Relaxed surfaces of HfTi4O10 (P-421m)

Miller indices refer to the conventional cell with roughly a = 4.7 Å, c = 15.1 Å. A slab's termination, or an adsorbate's site, needn't be the most stable one. Unless it was free, the lattice is the bulk crystal's, which may come from another functional.

A (110) slab with H added as an adsorbate (1 H, 6 Hf, 60 O and 24 Ti atoms, net moment 1 μB), relaxed in RPBE with the first 55 atoms held:
91
Lattice="6.7132 0 0 0 15.2085 0 0 0 24.3564" pbc="T T F"
O 1.678 0.864 6.237
O 1.678 3.873 6.35
O 1.678 12.683 6.309
O 1.678 6.828 6.414
O 1.678 9.777 6.384
Ti 1.678 2.255 7.337
O 3.775 2.414 7.367
O 6.294 2.414 7.367
O 3.804 5.36 7.447
O 6.266 5.36 7.447
Ti 1.678 11.238 7.423
O 3.81 11.321 7.44
O 6.26 11.321 7.44
Hf 1.678 14.335 7.432
O 3.802 14.32 7.351
O 6.267 14.32 7.351
Ti 1.678 5.252 7.501
Ti 1.678 8.245 7.505
O 3.805 8.338 7.461
O 6.265 8.338 7.461
Hf 5.035 0.789 7.617
Ti 5.035 3.883 7.74
Ti 5.035 12.788 7.717
Ti 5.035 6.849 7.758
Ti 5.035 9.82 7.759
O 1.678 0.864 8.822
O 1.678 3.943 8.966
O 1.678 6.912 8.984
O 1.678 9.892 8.989
O 1.678 12.921 8.981
O 5.035 0.845 9.594
O 5.035 3.869 9.615
O 5.035 6.86 9.629
O 5.035 9.858 9.631
O 5.035 12.83 9.575
Hf 1.678 0.899 10.928
O 0.255 2.416 10.928
O 3.102 2.416 10.928
Ti 5.035 2.384 10.928
Ti 1.678 4.038 10.928
O 0.295 5.39 10.928
O 3.062 5.39 10.928
Ti 5.035 5.36 10.928
Ti 1.678 7.019 10.928
Ti 5.035 8.349 10.928
O 0.292 8.381 10.928
O 3.065 8.381 10.928
Ti 1.678 9.991 10.928
Ti 5.035 11.336 10.928
O 0.293 11.401 10.928
O 3.064 11.401 10.928
Ti 1.678 12.957 10.928
O 0.365 14.431 10.928
O 2.992 14.431 10.928
Hf 5.035 14.441 10.928
O 5.035 0.834 12.274
O 5.035 3.853 12.286
O 5.034 6.867 12.281
O 5.034 9.885 12.275
O 5.035 12.86 12.307
O 1.679 3.936 12.945
O 1.68 9.828 12.923
O 1.679 6.893 12.956
O 1.678 12.883 12.96
O 1.678 0.871 13.056
Ti 5.034 3.909 14.127
Ti 5.034 6.876 14.103
Ti 5.033 9.853 14.114
Hf 5.035 0.82 14.245
Ti 5.035 12.826 14.154
Ti 1.678 5.266 14.264
Ti 1.678 8.48 14.255
O 3.794 5.392 14.427
O 6.274 5.392 14.425
O 3.794 8.394 14.416
O 6.273 8.394 14.414
Hf 1.678 14.444 14.436
O 3.769 2.44 14.516
O 6.301 2.441 14.517
Ti 1.677 11.413 14.49
O 3.799 11.384 14.454
O 6.27 11.383 14.454
O 3.794 14.367 14.536
O 6.276 14.366 14.536
Ti 1.677 2.33 14.568
O 1.677 3.944 15.527
O 1.671 6.891 15.536
O 1.677 9.834 15.491
O 1.678 12.767 15.627
O 1.678 0.92 15.66
H 1.683 6.894 16.502

A (110) slab (6 Hf, 60 O and 24 Ti atoms), relaxed in RPBE with the first 55 atoms held:
90
Lattice="6.7132 0 0 0 15.2085 0 0 0 24.3564" pbc="T T F"
O 1.678 0.864 6.237
O 1.678 3.873 6.35
O 1.678 12.683 6.309
O 1.678 6.828 6.414
O 1.678 9.777 6.384
Ti 1.678 2.255 7.337
O 3.775 2.414 7.367
O 6.294 2.414 7.367
O 3.804 5.36 7.447
O 6.266 5.36 7.447
Ti 1.678 11.238 7.423
O 3.81 11.321 7.44
O 6.26 11.321 7.44
Hf 1.678 14.335 7.432
O 3.802 14.32 7.351
O 6.267 14.32 7.351
Ti 1.678 5.252 7.501
Ti 1.678 8.245 7.505
O 3.805 8.338 7.461
O 6.265 8.338 7.461
Hf 5.035 0.789 7.617
Ti 5.035 3.883 7.74
Ti 5.035 12.788 7.717
Ti 5.035 6.849 7.758
Ti 5.035 9.82 7.759
O 1.678 0.864 8.822
O 1.678 3.943 8.966
O 1.678 6.912 8.984
O 1.678 9.892 8.989
O 1.678 12.921 8.981
O 5.035 0.845 9.594
O 5.035 3.869 9.615
O 5.035 6.86 9.629
O 5.035 9.858 9.631
O 5.035 12.83 9.575
Hf 1.678 0.899 10.928
O 0.255 2.416 10.928
O 3.102 2.416 10.928
Ti 5.035 2.384 10.928
Ti 1.678 4.038 10.928
O 0.295 5.39 10.928
O 3.062 5.39 10.928
Ti 5.035 5.36 10.928
Ti 1.678 7.019 10.928
Ti 5.035 8.349 10.928
O 0.292 8.381 10.928
O 3.065 8.381 10.928
Ti 1.678 9.991 10.928
Ti 5.035 11.336 10.928
O 0.293 11.401 10.928
O 3.064 11.401 10.928
Ti 1.678 12.957 10.928
O 0.365 14.431 10.928
O 2.992 14.431 10.928
Hf 5.035 14.441 10.928
O 5.035 3.869 12.241
O 5.035 6.86 12.227
O 5.032 9.859 12.225
O 5.035 0.846 12.262
O 5.034 12.831 12.282
O 1.677 3.941 12.89
O 1.679 6.91 12.872
O 1.68 9.892 12.867
O 1.678 12.921 12.874
O 1.678 0.862 13.034
Ti 5.032 3.887 14.117
Ti 5.038 6.854 14.098
Ti 5.033 9.824 14.097
Ti 5.034 12.792 14.14
Hf 5.037 0.793 14.24
Ti 1.678 5.251 14.356
O 3.802 5.357 14.406
O 6.264 5.357 14.414
Ti 1.681 8.244 14.352
O 3.806 8.335 14.401
O 6.266 8.336 14.391
Ti 1.676 11.238 14.433
O 3.81 11.319 14.42
O 6.26 11.319 14.413
Hf 1.678 14.335 14.423
Ti 1.677 2.255 14.52
O 3.775 2.411 14.491
O 6.295 2.412 14.49
O 3.803 14.319 14.506
O 6.267 14.317 14.505
O 1.678 6.827 15.443
O 1.68 3.873 15.507
O 1.675 9.776 15.472
O 1.677 12.682 15.546
O 1.677 0.863 15.62
